Relaxed structures: I-42d CuAlSe2(103) on P-3m1 SrMg2As2(10-11)

2 cells of CuAlSe2(103) on 3 of SrMg2As2(10-11), with [3-1-1] along [1-10-1]; the film is strained by +3.5% and −5.0% in the plane and +1.5% along its normal. The learned potential PET-MAD placed the film on the substrate, for up to three pairs of terminations. DFT then relaxed up to 6 Å on each side of the interface, with the rest of the substrate held and the rest of the film rigid, and the same atoms of each slab alone.

The interface (32 Al, 36 As, 32 Cu, 36 Mg, 64 Se and 18 Sr atoms), relaxed in r2SCAN+rVV10:
218
Lattice="-6.603 -8.3142 0 6.603 -8.3142 0 0 0 60.48" pbc="T T F"
Mg -2.203 -12.337 7.766
Mg 2.199 -12.337 7.766
Mg -0.002 -4.022 7.766
As -4.403 -11.034 8.179
As -0.001 -11.034 8.179
As 4.401 -11.034 8.179
Sr -2.203 -8.696 8.445
Sr 2.199 -8.696 8.445
Sr -0.002 -0.382 8.445
As -4.404 -6.454 8.678
As -0.002 -6.454 8.678
As 4.4 -6.454 8.678
Mg -0.001 -13.527 9.517
Mg -2.202 -5.213 9.517
Mg 2.2 -5.213 9.517
Mg -4.402 -10.618 10.824
Mg -0.001 -10.618 10.824
Mg 4.401 -10.618 10.824
As -2.203 -9.298 11.572
As 2.199 -9.298 11.572
As -0.002 -0.984 11.572
Sr -4.404 -6.987 11.845
Sr -0.002 -6.987 11.845
Sr 4.4 -6.987 11.845
As -0.001 -13.004 12.114
As -2.202 -4.689 12.114
As 2.2 -4.689 12.114
Mg -2.201 -11.701 12.836
Mg 2.201 -11.701 12.836
Mg 0 -3.387 12.836
Mg -2.201 -8.849 14.223
Mg 2.201 -8.849 14.223
Mg 0 -0.535 14.223
As -4.402 -7.549 14.983
As 0 -7.549 14.983
As 4.402 -7.549 14.983
Sr 0 -13.558 15.223
Sr -2.201 -5.244 15.223
Sr 2.201 -5.244 15.223
As -2.201 -11.253 15.464
As 2.201 -11.253 15.464
As 0 -2.938 15.464
Mg -4.402 -9.953 16.223
Mg 0 -9.953 16.223
Mg 4.402 -9.953 16.223
Mg -4.402 -7.101 17.611
Mg 0 -7.101 17.611
Mg 4.402 -7.101 17.611
As 0 -14.116 18.371
As -2.201 -5.801 18.371
As 2.201 -5.801 18.371
Sr -2.201 -11.81 18.611
Sr 2.201 -11.81 18.611
Sr 0 -3.496 18.611
As -4.402 -9.505 18.852
As 0 -9.505 18.852
As 4.402 -9.505 18.852
Mg 0 -16.52 19.611
Mg -2.201 -8.205 19.611
Mg 2.201 -8.205 19.611
Mg 0 -13.667 20.999
Mg -2.201 -5.353 20.999
Mg 2.201 -5.353 20.999
As 2.191 -12.38 21.709
As 0.011 -4.035 21.723
As -2.212 -12.361 21.763
Sr -4.405 -10.051 21.994
Sr 0.006 -10.054 22.009
Sr 4.392 -10.067 21.984
As 0.015 -16.087 22.235
As -2.198 -7.772 22.26
As 2.199 -7.747 22.279
Mg 4.433 -6.479 22.916
Mg -4.392 -6.461 23.006
Mg -0.014 -6.429 23.004
Mg 2.214 -11.874 24.298
Mg -0.075 -3.562 24.34
Mg -2.148 -11.833 24.373
As 4.353 -10.586 25.076
As -4.396 -10.601 25.221
As 0.018 -10.598 25.183
Sr 6.556 -8.319 25.406
Sr 2.169 -8.355 25.481
Sr -2.149 -8.289 25.495
As 4.437 -5.975 25.519
As -4.38 -6.05 25.633
As -0.059 -5.953 25.599
Mg 0.104 -12.999 26.141
Mg 2.14 -4.741 26.223
Mg -2.25 -4.63 26.238
Cu -4.882 -10.266 27.476
Cu -1.653 -14.315 27.796
Se -0.499 -1.409 28.222
Se 2.668 -5.787 28.541
Se 2.81 -12.062 28.609
Se -0.614 -8.077 28.642
Cu -1.556 -3.294 29.201
Cu 1.55 -7.684 29.412
Se -3.604 -10.431 29.627
Se -0.229 -14.488 29.699
Al 2.076 -13.854 29.864
Al -1.345 -9.799 29.98
Al 5.739 -8.515 30.162
Al 2.291 -4.345 30.303
Se 3.317 -8.742 30.657
Se -0.109 -4.535 30.653
Cu 2.683 -11.143 30.799
Cu -0.72 -6.975 30.777
Se -3.213 -6.868 31.338
Se 0.123 -11.029 31.376
Cu -0.695 -13.292 31.745
Cu -3.945 -9.193 31.671
Se 3.526 -5.126 32.203
Se 0.248 -0.955 32.168
Al 2.755 -7.384 32.54
Al -0.571 -3.191 32.562
Se 3.641 -11.661 32.944
Se 0.351 -7.488 32.905
Al -0.386 -9.732 33.332
Al -3.695 -5.594 33.325
Se 0.53 -14.037 33.717
Se -2.771 -9.88 33.717
Cu 6.321 -7.962 34.1
Cu 3.02 -3.805 34.1
Se 3.941 -8.13 34.486
Se 0.639 -3.973 34.486
Cu 3.144 -10.368 34.899
Cu -0.158 -6.211 34.899
Se 0.755 -10.524 35.256
Se -2.546 -6.367 35.256
Al -0.01 -12.758 35.665
Al -3.311 -8.601 35.665
Se -2.394 -12.901 36.042
Se -5.695 -8.744 36.042
Al 3.439 -6.823 36.43
Al 0.137 -2.666 36.43
Se 1.067 -6.98 36.829
Se -2.234 -2.823 36.829
Cu 0.255 -9.219 37.212
Cu -3.046 -5.062 37.212
Se 1.176 -13.544 37.598
Se -2.125 -9.387 37.598
Cu 0.379 -15.782 38.011
Cu -2.922 -11.625 38.011
Se 4.593 -7.624 38.368
Se 1.292 -3.467 38.368
Al 3.829 -9.858 38.777
Al 0.527 -5.701 38.777
Se 1.444 -10.001 39.154
Se -1.857 -5.844 39.154
Al 0.674 -12.237 39.542
Al -2.627 -8.08 39.542
Se -1.697 -12.395 39.941
Se -4.999 -8.238 39.941
Cu 4.093 -6.319 40.323
Cu 0.792 -2.162 40.323
Se 1.713 -6.487 40.709
Se -1.588 -2.33 40.709
Cu 0.916 -8.725 41.123
Cu -2.385 -4.568 41.123
Se 1.829 -13.039 41.48
Se -1.473 -8.881 41.48
Al 1.064 -15.273 41.889
Al -2.237 -11.116 41.889
Se 5.283 -7.101 42.266
Se 1.981 -2.944 42.266
Al 4.513 -9.338 42.654
Al 1.211 -5.18 42.654
Se 2.141 -9.495 43.053
Se -1.16 -5.338 43.053
Cu 1.329 -11.733 43.435
Cu -1.973 -7.576 43.435
Se -1.051 -11.901 43.821
Se -4.353 -7.744 43.821
Cu -1.848 -14.139 44.234
Cu -5.15 -9.982 44.234
Se 2.366 -5.981 44.592
Se -0.936 -1.824 44.592
Al 1.601 -8.216 45
Al -1.7 -4.059 45
Se 2.518 -12.516 45.378
Se -0.783 -8.359 45.378
Al -1.553 -10.595 45.766
Al -4.855 -6.438 45.766
Se -0.623 -14.909 46.165
Se -3.925 -10.752 46.165
Cu 5.167 -8.833 46.547
Cu 1.866 -4.676 46.547
Se 2.787 -9.001 46.933
Se -0.514 -4.844 46.933
Cu 1.98 -11.224 47.374
Cu -1.321 -7.067 47.374
Se -0.399 -11.415 47.704
Se -3.701 -7.258 47.704
Al -1.135 -13.662 48.109
Al -4.437 -9.504 48.109
Se 3.082 -5.419 48.493
Se -0.22 -1.262 48.493
Al 2.369 -7.668 48.924
Al -0.932 -3.511 48.924
Se 3.249 -12.137 49.201
Se -0.052 -7.979 49.201
Cu -0.742 -10.257 49.816
Cu -4.043 -6.099 49.816
Se 0.08 -14.386 50.023
Se -3.222 -10.229 50.023
Al 2.285 -10.525 50.605
Cu 6.364 -8.472 50.629
Al -1.017 -6.368 50.605
Cu 3.063 -4.315 50.629
Se 3.439 -8.529 50.839
Se 0.138 -4.372 50.839
Al -0.943 -12.833 51.532
Al -4.244 -8.676 51.532
Se 0.346 -10.838 51.883
Se -2.955 -6.681 51.883
Se 3.817 -4.846 52.743
Se 0.516 -0.689 52.743

The strained slab of I-42d CuAlSe2(103) alone (32 Al, 32 Cu and 64 Se atoms), relaxed in r2SCAN+rVV10:
128
Lattice="-6.603 -8.3142 0 6.603 -8.3142 0 0 0 38.4" pbc="T T F"
Se 2.547 -5.49 6.838
Se -0.754 -1.334 6.838
Se 2.87 -12.096 7.397
Se -0.432 -7.939 7.397
Cu -1.949 -13.994 7.57
Cu -5.251 -9.838 7.568
Cu 1.804 -7.429 8.007
Cu -1.497 -3.272 8.008
Se -0.07 -14.617 8.652
Se -3.372 -10.459 8.653
Al 2.175 -13.767 8.766
Al -1.127 -9.611 8.765
Al 5.663 -8.61 8.92
Al 2.361 -4.452 8.921
Se 3.255 -8.707 9.42
Se -0.046 -4.551 9.421
Cu 2.649 -11.16 9.574
Cu -0.651 -7.003 9.574
Se 0.132 -11.031 10.185
Se -3.169 -6.874 10.185
Cu -0.72 -13.301 10.572
Cu -4.022 -9.143 10.573
Se 3.496 -5.139 10.954
Se 0.194 -0.982 10.954
Al 2.765 -7.393 11.348
Al -0.536 -3.236 11.348
Se 3.666 -11.652 11.724
Se 0.364 -7.495 11.724
Al -0.372 -9.738 12.143
Al -3.673 -5.58 12.143
Se 0.548 -14.045 12.524
Se -2.753 -9.888 12.524
Cu -0.264 -16.284 12.906
Cu -3.565 -12.127 12.906
Se 3.959 -8.138 13.292
Se 0.657 -3.981 13.292
Cu 3.162 -10.375 13.705
Cu -0.14 -6.218 13.705
Se 0.773 -10.532 14.063
Se -2.529 -6.375 14.063
Al 0.008 -12.766 14.471
Al -3.293 -8.609 14.471
Se -2.376 -12.909 14.849
Se -5.677 -8.752 14.849
Al 3.457 -6.831 15.237
Al 0.155 -2.674 15.237
Se 1.085 -6.988 15.636
Se -2.216 -2.831 15.636
Cu 0.273 -9.227 16.018
Cu -3.029 -5.07 16.018
Se 1.194 -13.552 16.404
Se -2.107 -9.395 16.404
Cu 0.397 -15.79 16.817
Cu -2.904 -11.633 16.817
Se 4.611 -7.632 17.174
Se 1.31 -3.475 17.174
Al 3.847 -9.866 17.583
Al 0.545 -5.709 17.583
Se 1.462 -10.009 17.96
Se -1.839 -5.852 17.96
Al 0.692 -12.245 18.349
Al -2.609 -8.088 18.349
Se -1.679 -12.402 18.747
Se -4.981 -8.245 18.747
Cu 4.111 -6.327 19.13
Cu 0.81 -2.17 19.13
Se 1.731 -6.495 19.516
Se -1.57 -2.338 19.516
Cu 0.934 -8.733 19.929
Cu -2.367 -4.576 19.929
Se 1.847 -13.046 20.286
Se -1.455 -8.889 20.286
Al -2.219 -11.123 20.695
Al -5.521 -6.966 20.695
Se 5.301 -7.109 21.072
Se 1.999 -2.952 21.072
Al 4.531 -9.345 21.46
Al 1.229 -5.188 21.46
Se 2.159 -9.502 21.859
Se -1.142 -5.345 21.859
Cu 1.347 -11.741 22.241
Cu -1.955 -7.584 22.241
Se -1.034 -11.909 22.628
Se -4.335 -7.752 22.628
Cu -1.83 -14.147 23.041
Cu -5.132 -9.99 23.041
Se 2.384 -5.989 23.398
Se -0.918 -1.832 23.398
Al 1.619 -8.224 23.807
Al -1.682 -4.066 23.807
Se 2.536 -12.524 24.184
Se -0.765 -8.366 24.184
Al -1.535 -10.602 24.572
Al -4.837 -6.445 24.572
Se -0.605 -14.917 24.971
Se -3.907 -10.76 24.971
Cu 5.185 -8.841 25.353
Cu 1.884 -4.684 25.353
Se 2.805 -9.009 25.739
Se -0.496 -4.852 25.739
Cu 1.998 -11.232 26.181
Cu -1.303 -7.075 26.181
Se -0.382 -11.423 26.51
Se -3.683 -7.266 26.51
Al -1.117 -13.669 26.915
Al -4.419 -9.512 26.915
Se 3.1 -5.427 27.299
Se -0.202 -1.27 27.299
Al 2.387 -7.676 27.731
Al -0.914 -3.518 27.731
Se 3.267 -12.144 28.007
Se -0.034 -7.987 28.007
Cu -0.724 -10.264 28.622
Cu -4.025 -6.107 28.622
Se 0.098 -14.393 28.829
Se -3.204 -10.236 28.829
Al 2.302 -10.533 29.411
Cu 6.382 -8.48 29.435
Al -0.999 -6.376 29.411
Cu 3.081 -4.323 29.435
Se 3.457 -8.536 29.645
Se 0.156 -4.379 29.645
Al -0.925 -12.841 30.338
Al -4.226 -8.684 30.338
Se 0.364 -10.846 30.689
Se -2.937 -6.689 30.689
Se 3.835 -4.854 31.55
Se 0.534 -0.697 31.55

The interface (32 Al, 36 As, 32 Cu, 36 Mg, 64 Se and 18 Sr atoms), relaxed in r2SCAN+rVV10:
218
Lattice="-6.603 -8.3142 0 6.603 -8.3142 0 0 0 57.6" pbc="T T F"
Mg -2.203 -12.337 6.604
Mg 2.199 -12.337 6.604
Mg -0.002 -4.022 6.604
As -4.403 -11.034 7.017
As -0.001 -11.034 7.017
As 4.401 -11.034 7.017
Sr -2.203 -8.696 7.283
Sr 2.199 -8.696 7.283
Sr -0.002 -0.382 7.283
As -4.404 -6.454 7.516
As -0.002 -6.454 7.516
As 4.4 -6.454 7.516
Mg -0.001 -13.527 8.354
Mg -2.202 -5.213 8.354
Mg 2.2 -5.213 8.354
Mg -4.402 -10.618 9.662
Mg -0.001 -10.618 9.662
Mg 4.401 -10.618 9.662
As -2.203 -9.298 10.41
As 2.199 -9.298 10.41
As -0.002 -0.984 10.41
Sr -4.404 -6.987 10.683
Sr -0.002 -6.987 10.683
Sr 4.4 -6.987 10.683
As -0.001 -13.004 10.952
As -2.202 -4.689 10.952
As 2.2 -4.689 10.952
Mg -2.201 -11.701 11.674
Mg 2.201 -11.701 11.674
Mg 0 -3.387 11.674
Mg -2.201 -8.849 13.062
Mg 2.201 -8.849 13.062
Mg 0 -0.535 13.062
As -4.402 -7.549 13.821
As 0 -7.549 13.821
As 4.402 -7.549 13.821
Sr 0 -13.558 14.061
Sr -2.201 -5.244 14.061
Sr 2.201 -5.244 14.061
As -2.201 -11.253 14.302
As 2.201 -11.253 14.302
As 0 -2.938 14.302
Mg -4.402 -9.953 15.061
Mg 0 -9.953 15.061
Mg 4.402 -9.953 15.061
Mg -4.402 -7.101 16.449
Mg 0 -7.101 16.449
Mg 4.402 -7.101 16.449
As 0 -14.116 17.209
As -2.201 -5.801 17.209
As 2.201 -5.801 17.209
Sr -2.201 -11.81 17.449
Sr 2.201 -11.81 17.449
Sr 0 -3.496 17.449
As -4.402 -9.505 17.69
As 0 -9.505 17.69
As 4.402 -9.505 17.69
Mg 0 -16.52 18.449
Mg -2.201 -8.205 18.449
Mg 2.201 -8.205 18.449
Mg 0 -13.667 19.837
Mg -2.201 -5.353 19.837
Mg 2.201 -5.353 19.837
As -2.195 -12.373 20.496
As -0.026 -4.049 20.534
As 2.233 -12.351 20.703
Sr -4.4 -10.064 20.82
Sr 4.431 -10.036 20.837
Sr -0.025 -10.072 20.851
As 2.216 -7.804 21.043
As 0.02 -16.054 21.123
As -2.233 -7.763 21.103
Mg 0.003 -6.515 21.744
Mg 4.38 -6.452 21.794
Mg -4.382 -6.446 21.838
Mg -2.283 -11.913 23.087
Mg 0.094 -3.647 23.131
Mg 2.15 -11.737 23.342
As -4.414 -10.667 23.864
As -0.085 -10.573 23.975
As 4.511 -10.516 24.231
Sr 2.159 -8.27 24.235
Sr -6.47 -8.305 24.321
As 0.048 -6.112 24.274
As 4.304 -6.004 24.349
Sr -2.232 -8.435 24.429
As -4.411 -5.758 24.636
Mg -0.226 -12.913 25.027
Mg -1.999 -4.799 25.041
Mg 2.132 -4.657 25.138
Se -4.364 -8.608 26.744
Al 4.728 -10.546 26.803
Al -4.735 -6.363 27.03
Se 2.331 -10.201 27.146
Se -0.716 -4.195 27.115
Se -0.586 -14.319 27.372
Se -0.688 -7.927 28.217
Se 2.717 -3.768 28.193
Al -1.683 -12.78 28.749
Cu -4.948 -9.809 28.676
Al 1.524 -8.639 28.705
Cu -1.459 -5.704 28.782
Se -0.748 -1.112 28.869
Se -3.826 -5.279 29.018
Cu 1.99 -11.221 29.299
Cu 5.256 -7.112 29.363
Se 2.895 -7.097 29.839
Se -0.371 -11.22 29.902
Al -1.388 -9.03 30.192
Al 1.959 -4.877 30.165
Se -3.732 -8.948 30.579
Se -0.345 -4.721 30.677
Al -1.079 -2.431 30.844
Al -4.379 -6.655 30.899
Se -0.146 -14.845 31.38
Se 3.148 -10.687 31.361
Cu -1.036 -12.632 31.704
Cu 2.256 -8.468 31.695
Se -0.118 -8.286 32.117
Se 3.205 -4.138 32.11
Cu -4.189 -10.217 32.539
Cu -0.888 -6.06 32.539
Se -3.276 -5.904 32.896
Se 0.025 -1.747 32.896
Al 2.562 -11.984 33.305
Al 5.864 -7.827 33.305
Se 0.178 -11.841 33.682
Se 3.479 -7.684 33.682
Al -0.592 -9.605 34.07
Al 2.709 -5.448 34.07
Se -2.964 -9.447 34.469
Se 0.338 -5.29 34.469
Cu -3.776 -7.209 34.851
Cu -0.475 -3.052 34.851
Se 0.446 -15.355 35.238
Se 3.748 -11.198 35.238
Cu -0.351 -13.117 35.651
Cu 2.951 -8.96 35.651
Se -2.739 -12.961 36.008
Se 0.562 -8.804 36.008
Al -3.504 -10.726 36.417
Al -0.202 -6.569 36.417
Se -2.587 -6.426 36.794
Se 0.715 -2.269 36.794
Al 3.246 -12.505 37.182
Al 6.548 -8.348 37.182
Se 0.875 -12.348 37.581
Se 4.176 -8.19 37.581
Cu 0.062 -10.109 37.963
Cu 3.364 -5.952 37.963
Se -2.318 -9.941 38.349
Se 0.983 -5.784 38.349
Cu -3.115 -7.703 38.763
Cu 0.186 -3.546 38.763
Se -5.504 -7.546 39.12
Se -2.202 -3.389 39.12
Al 0.335 -13.626 39.529
Al 3.636 -9.469 39.529
Se -2.05 -13.483 39.906
Se 1.252 -9.326 39.906
Al -2.82 -11.247 40.294
Al 0.482 -7.09 40.294
Se -1.89 -6.933 40.693
Se 1.411 -2.776 40.693
Cu -6.004 -8.852 41.075
Cu -2.702 -4.695 41.075
Se 1.52 -12.841 41.461
Se 4.822 -8.684 41.461
Cu 0.723 -10.603 41.874
Cu 4.025 -6.446 41.874
Se -1.665 -10.446 42.232
Se 1.636 -6.289 42.232
Al -2.43 -8.212 42.64
Al 0.871 -4.055 42.64
Se -4.814 -8.069 43.018
Se -1.513 -3.912 43.018
Al 1.018 -14.147 43.406
Al 4.32 -9.99 43.406
Se -1.353 -13.99 43.805
Se 1.949 -9.833 43.805
Cu -2.165 -11.752 44.187
Cu 1.136 -7.595 44.187
Se -1.244 -7.426 44.573
Se 2.057 -3.269 44.573
Cu -5.343 -9.346 44.986
Cu -2.041 -5.189 44.986
Se 2.173 -13.346 45.343
Se 5.474 -9.189 45.343
Al 1.408 -11.112 45.752
Al 4.71 -6.955 45.752
Se -0.965 -10.999 46.138
Se 2.336 -6.841 46.138
Al -1.711 -8.735 46.529
Al 1.591 -4.578 46.529
Se -4.088 -8.62 46.918
Se -0.787 -4.463 46.918
Cu -4.908 -6.371 47.32
Cu -1.607 -2.214 47.32
Se -0.714 -14.476 47.682
Se 2.587 -10.319 47.682
Cu -1.244 -12.068 48.295
Cu 2.058 -7.911 48.295
Se -0.5 -7.996 48.434
Se 2.801 -3.839 48.434
Al -4.493 -9.87 48.962
Al -1.191 -5.713 48.962
Al 1.545 -11.85 49.169
Al 4.847 -7.693 49.169
Se -3.664 -5.468 49.199
Se -0.363 -1.311 49.199
Cu -1.442 -9.674 49.853
Cu 1.86 -5.516 49.853
Cu -3.782 -7.407 50.334
Cu -0.481 -3.25 50.334
Se -0.311 -11.676 50.455
Se 2.991 -7.519 50.455
Se -3.502 -9.497 51.047
Se -0.201 -5.34 51.047

The strained slab of I-42d CuAlSe2(103) alone (32 Al, 32 Cu and 64 Se atoms), relaxed in r2SCAN+rVV10:
128
Lattice="-6.603 -8.3142 0 6.603 -8.3142 0 0 0 38.4" pbc="T T F"
Se -4.513 -8.471 6.822
Se -1.211 -4.314 6.821
Se -0.916 -14.353 7.682
Se 2.385 -10.196 7.682
Al -5.254 -6.78 8.068
Al -1.952 -2.623 8.067
Se -0.708 -7.82 8.73
Se 2.594 -3.662 8.73
Cu -4.767 -9.39 8.944
Cu -1.465 -5.232 8.944
Al -1.784 -12.643 9.021
Al 1.517 -8.487 9.022
Se -3.968 -5.384 9.529
Se -0.666 -1.227 9.529
Cu 1.939 -11.309 9.767
Cu 5.241 -7.153 9.767
Se -0.427 -11.273 10.366
Se 2.874 -7.116 10.365
Al -1.357 -9.029 10.656
Al 1.944 -4.872 10.655
Se -3.724 -8.958 11.074
Se -0.422 -4.801 11.074
Al -4.427 -6.691 11.463
Al -1.125 -2.534 11.463
Se -0.208 -14.89 11.855
Se 3.093 -10.733 11.854
Cu -1.046 -12.649 12.232
Cu 2.256 -8.491 12.232
Se -0.124 -8.331 12.625
Se 3.177 -4.174 12.625
Cu -4.193 -10.251 13.05
Cu -0.891 -6.093 13.05
Se -3.28 -5.937 13.407
Se 0.021 -1.78 13.407
Al 2.558 -12.017 13.816
Al 5.86 -7.86 13.816
Se 0.174 -11.874 14.193
Se 3.475 -7.717 14.193
Al -0.596 -9.638 14.581
Al 2.705 -5.481 14.581
Se -2.968 -9.481 14.98
Se 0.334 -5.324 14.98
Cu -3.78 -7.242 15.362
Cu -0.478 -3.085 15.362
Se 0.443 -15.388 15.748
Se 3.744 -11.231 15.748
Cu -0.354 -13.15 16.162
Cu 2.947 -8.993 16.162
Se -2.743 -12.994 16.519
Se 0.559 -8.837 16.519
Al -3.508 -10.76 16.928
Al -0.206 -6.603 16.928
Se -2.59 -6.46 17.305
Se 0.711 -2.303 17.305
Al 3.242 -12.538 17.693
Al 6.544 -8.381 17.693
Se 0.871 -12.381 18.092
Se 4.172 -8.224 18.092
Cu 0.059 -10.142 18.474
Cu 3.36 -5.985 18.474
Se -2.322 -9.974 18.86
Se 0.98 -5.817 18.86
Cu -3.119 -7.736 19.273
Cu 0.183 -3.579 19.273
Se -5.507 -7.58 19.631
Se -2.206 -3.423 19.631
Al 0.331 -13.659 20.039
Al 3.632 -9.502 20.039
Se -2.053 -13.517 20.417
Se 1.248 -9.36 20.417
Al -2.824 -11.281 20.805
Al 0.478 -7.124 20.805
Se -1.894 -6.966 21.203
Se 1.408 -2.809 21.203
Cu -6.008 -8.885 21.586
Cu -2.706 -4.728 21.586
Se 1.517 -12.874 21.972
Se 4.818 -8.717 21.972
Cu 0.72 -10.636 22.385
Cu 4.021 -6.479 22.385
Se -1.669 -10.479 22.742
Se 1.632 -6.322 22.742
Al -2.434 -8.245 23.151
Al 0.868 -4.088 23.151
Se -4.818 -8.102 23.528
Se -1.517 -3.945 23.528
Al 1.015 -14.181 23.917
Al 4.316 -10.024 23.917
Se -1.357 -14.023 24.315
Se 1.945 -9.866 24.315
Cu -2.169 -11.785 24.698
Cu 1.132 -7.628 24.698
Se -1.248 -7.46 25.084
Se 2.054 -3.303 25.084
Cu -5.346 -9.379 25.497
Cu -2.045 -5.222 25.497
Se 2.169 -13.379 25.854
Se 5.471 -9.222 25.854
Al 1.405 -11.145 26.263
Al 4.706 -6.988 26.263
Se -0.969 -11.032 26.649
Se 2.333 -6.875 26.649
Al -1.714 -8.768 27.04
Al 1.587 -4.611 27.04
Se -4.092 -8.653 27.429
Se -0.79 -4.496 27.429
Cu -4.912 -6.404 27.831
Cu -1.611 -2.247 27.831
Se -0.718 -14.509 28.193
Se 2.583 -10.352 28.193
Cu -1.247 -12.101 28.805
Cu 2.054 -7.944 28.805
Se -0.504 -8.029 28.945
Se 2.797 -3.872 28.945
Al -4.496 -9.904 29.473
Al -1.195 -5.747 29.473
Al 1.542 -11.883 29.68
Al 4.843 -7.726 29.68
Se -3.668 -5.501 29.709
Se -0.366 -1.344 29.709
Cu -1.445 -9.707 30.364
Cu 1.856 -5.55 30.364
Cu -3.786 -7.441 30.845
Cu -0.484 -3.284 30.845
Se -0.314 -11.71 30.966
Se 2.987 -7.552 30.966
Se -3.506 -9.53 31.558
Se -0.204 -5.373 31.558
